Relaxed point defects in LaLuCu4 (P6/mmm)

Each is one defect in a periodic cell, named by the atoms that it adds and removes. Nearby atoms may have rearranged, and its site needn't be the most stable one. Unless it was free, the lattice is the bulk crystal's, which may come from another functional.

One interstitial H atom (Cu12HLa3Lu3), relaxed in r2SCAN with the lattice free:
19
Lattice="0 0 7.2756 6.3589 3.6713 0 -6.3589 3.6713 0" pbc="T T T"
La -0.014 0.017 0.021
H 2.119 1.248 0.021
La -2.108 3.688 0.021
La 2.119 3.71 0.021
Cu 2.119 1.248 1.839
Cu -0.046 2.498 2.138
Cu 4.283 2.498 2.138
Cu 2.119 6.091 2.138
Cu -2.121 1.248 2.203
Cu -0.001 4.919 2.203
Lu 0.14 0.106 3.658
Lu 2.119 3.532 3.658
Lu -2.262 3.777 3.658
Cu -2.121 1.248 5.113
Cu -0.001 4.919 5.113
Cu -0.046 2.498 5.178
Cu 4.283 2.498 5.178
Cu 2.119 6.091 5.178
Cu 2.119 1.248 5.477
